Relaxed point defects in InBi3S6 (P21/m)

Each is one defect in a periodic cell, named by the atoms that it adds and removes. Nearby atoms may have rearranged, and its site needn't be the most stable one. Unless it was free, the lattice is the bulk crystal's, which may come from another functional.

One S vacancy (Bi18In6S35, charge -3, atomic moments summing to 0.7 μB), relaxed in r2SCAN+rVV10:
59
Lattice="0.2738 0 -10.3973 0 -11.7817 0 -12.004 0 0.1719" pbc="T T T"
S -4.286 -4.985 -10.132
S -4.303 -0.808 -10.112
Bi -9.716 -8.839 -9.882
Bi -9.644 -4.951 -9.857
Bi -9.611 -0.91 -9.85
In -5.308 -10.064 -9.114
S -0.266 -8.833 -9.064
S -0.245 -4.886 -9.026
S -0.264 -0.994 -9.022
In -5.576 -6.965 -8.684
In -5.449 -2.838 -8.667
S -9.309 -6.911 -8.054
S -9.188 -2.943 -8.059
S -9.336 -10.76 -8.034
S -3.379 -10.788 -7.262
S -3.305 -2.966 -7.331
S -3.275 -6.968 -7.24
S -6.305 -4.913 -6.872
Bi -11.75 -10.794 -6.814
Bi -11.72 -6.869 -6.803
Bi -11.583 -2.932 -6.838
S -6.356 -1.152 -6.741
S -6.433 -8.855 -6.401
Bi -3.976 -8.88 -5.505
S -10.362 -4.921 -5.521
Bi -4.034 -4.938 -5.55
Bi -4.05 -0.993 -5.543
S -10.384 -0.897 -5.512
S -10.457 -8.813 -5.447
Bi -7.641 -2.99 -4.842
Bi -7.719 -10.79 -4.744
Bi -7.741 -6.927 -4.698
S -1.361 -3.005 -4.72
S -1.442 -10.846 -4.626
S -1.41 -6.91 -4.623
S -5.375 -11.033 -3.589
S -5.379 -6.705 -3.579
S -5.343 -3.033 -3.578
Bi -0.041 -4.905 -3.356
Bi -0.078 -1.036 -3.367
Bi -0.172 -8.861 -3.345
S -8.323 -8.877 -2.981
S -8.396 -4.869 -2.985
S -8.374 -1.109 -3.042
S -2.414 -4.897 -2.113
S -2.438 -1.02 -2.109
S -2.601 -8.839 -1.952
In -5.946 -8.81 -1.601
In -6.281 -4.962 -1.592
In -6.334 -0.887 -1.539
S -11.439 -10.846 -1.143
S -11.443 -6.864 -1.133
S -11.466 -2.96 -1.13
Bi -1.918 -10.898 -0.294
Bi -1.932 -6.809 -0.295
Bi -1.982 -2.961 -0.299
S -7.692 -10.919 -0.208
S -7.623 -6.798 -0.247
S -7.372 -2.945 -0.166
